Relaxed point defects in Ge2SeS (P21/m)

Each is one defect in a periodic cell, named by the atoms that it adds and removes. Nearby atoms may have rearranged, and its site needn't be the most stable one. Unless it was free, the lattice is the bulk crystal's, which may come from another functional.

Ge in place of one S atom (Ge25S11Se12, charge -1, atomic moments summing to 0.6 μB), loosely relaxed in r2SCAN+rVV10:
48
Lattice="-8.998 3.7075 -0.0264 0 11.1226 0 4.6306 0 -10.7099" pbc="T T T"
Ge -1.406 6.489 -9.665
Ge -1.395 2.687 -9.599
Ge -1.498 10.15 -9.57
Ge 2.856 2.725 -9.41
Ge 2.856 6.438 -9.407
Ge 2.9 10.155 -9.43
Ge 0.199 4.604 -9.334
S -4.532 4.601 -9.131
S -4.592 8.32 -9.124
S 0.053 8.368 -9.143
S -4.557 12.023 -9.118
S 0.051 11.964 -9.128
Se -2.235 2.743 -7.197
Se -2.259 6.497 -7.242
Se -2.289 10.18 -7.142
Se 2.24 10.175 -6.962
Se 2.247 2.745 -6.947
Se 2.234 6.492 -6.947
Ge -3.887 4.626 -6.815
Ge 0.508 4.624 -6.809
Ge -3.952 8.319 -6.801
Ge -3.958 12.064 -6.808
Ge 0.51 8.331 -6.734
Ge 0.534 12.038 -6.725
Ge -0.42 2.846 -4.029
Ge -0.425 6.427 -4.027
Ge -0.409 10.193 -4.01
Ge -4.884 2.803 -3.945
Ge -4.879 6.471 -3.911
Ge -4.924 10.191 -3.945
Se -2.117 8.344 -3.783
Se -2.1 12.063 -3.788
Se -2.097 4.645 -3.691
Se -6.581 4.645 -3.584
Se -6.587 8.332 -3.597
Se -6.587 12.079 -3.644
S -4.341 2.74 -1.613
S 0.075 2.805 -1.621
S 0.087 6.549 -1.628
S -4.355 6.585 -1.582
S -4.308 10.22 -1.638
S 0.067 10.22 -1.639
Ge -2.73 8.397 -1.307
Ge -2.738 12.099 -1.318
Ge -7.401 4.707 -1.155
Ge -7.404 8.379 -1.15
Ge -7.378 12.108 -1.206
Ge -2.985 4.694 -0.803

Ge in place of one Se atom (Ge25S12Se11, charge -2), relaxed in r2SCAN+rVV10:
48
Lattice="-8.998 3.7075 -0.0264 0 11.1226 0 4.6306 0 -10.7099" pbc="T T T"
Ge 3.057 6.397 -9.657
Ge 3.05 2.641 -9.644
Ge 3.077 10.223 -9.599
Ge -1.622 10.122 -9.472
Ge -1.688 2.734 -9.375
Ge -1.658 6.382 -9.406
S -4.459 4.607 -9.201
S -4.419 8.276 -9.201
S -0.062 8.304 -9.165
S -4.399 12.055 -9.185
S -0.087 4.583 -9.08
S -0.076 12.005 -9.142
Se 2.236 2.746 -7.164
Se 2.244 6.469 -7.199
Se 2.286 10.186 -7.146
Se -2.315 10.168 -7.022
Se -2.204 2.681 -6.9
Se -2.211 6.536 -6.92
Ge 0.58 4.61 -6.777
Ge -3.995 8.295 -6.813
Ge 0.566 8.339 -6.822
Ge 0.562 12.028 -6.792
Ge -3.997 12.074 -6.812
Ge -3.588 4.63 -5.752
Ge -0.474 2.777 -4.025
Ge -4.924 6.47 -3.976
Ge -0.446 6.503 -4.006
Ge -4.863 10.196 -4.021
Ge -0.496 10.203 -3.966
Ge -4.87 2.81 -3.915
Se -6.619 8.374 -3.835
Se -6.55 12.08 -3.772
Se -6.605 4.627 -3.718
Ge -2.072 4.652 -3.704
Se -2.157 8.359 -3.65
Se -2.158 12.051 -3.59
S 0.156 2.828 -1.677
S 0.176 6.547 -1.654
S -4.438 2.826 -1.562
S -4.475 6.511 -1.636
S -4.459 10.204 -1.621
S 0.155 10.211 -1.64
Ge -7.284 8.41 -1.355
Ge -2.864 4.712 -1.346
Ge -7.256 12.113 -1.308
Ge -7.318 4.704 -1.246
Ge -2.909 8.388 -1.202
Ge -2.92 12.098 -1.144

Ge in place of one Se atom (Ge25S12Se11, charge -1, atomic moments summing to 0.7 μB), loosely relaxed in r2SCAN+rVV10:
48
Lattice="-8.998 3.7075 -0.0264 0 11.1226 0 4.6306 0 -10.7099" pbc="T T T"
Ge 3.051 2.663 -9.658
Ge 3.083 10.236 -9.662
Ge 3.055 6.403 -9.638
Ge -1.656 10.135 -9.46
Ge -1.7 2.748 -9.39
Ge -1.7 6.37 -9.408
S -4.464 4.631 -9.239
S -4.411 8.279 -9.195
S -0.093 8.31 -9.187
S -4.43 12.03 -9.216
S -0.104 4.585 -9.103
S -0.103 12.02 -9.137
Se 2.229 2.76 -7.207
Se 2.216 6.479 -7.226
Se 2.284 10.2 -7.212
Se -2.325 10.183 -7.001
Se -2.242 2.68 -6.918
Se -2.212 6.541 -6.91
Ge 0.556 8.37 -6.866
Ge 0.558 4.611 -6.809
Ge -4.001 8.299 -6.797
Ge 0.577 12.033 -6.813
Ge -4.029 12.063 -6.819
Ge -3.593 4.629 -5.777
Ge -0.477 2.735 -3.966
Ge -4.918 6.481 -4.011
Ge -4.845 10.196 -4.012
Ge -4.887 2.799 -3.949
Ge -0.462 6.529 -3.932
Ge -0.464 10.194 -3.919
Se -6.601 4.632 -3.758
Ge -2.037 4.636 -3.751
Se -6.608 8.37 -3.846
Se -6.566 12.055 -3.799
Se -2.115 8.359 -3.538
Se -2.126 12.04 -3.521
S 0.192 2.83 -1.678
S -4.442 2.838 -1.567
S -4.458 6.474 -1.63
S 0.227 6.536 -1.644
S -4.479 10.197 -1.598
S 0.205 10.207 -1.619
Ge -7.233 8.402 -1.363
Ge -7.266 4.709 -1.268
Ge -2.861 4.684 -1.339
Ge -7.202 12.109 -1.312
Ge -2.956 8.375 -1.077
Ge -2.957 12.1 -1.068
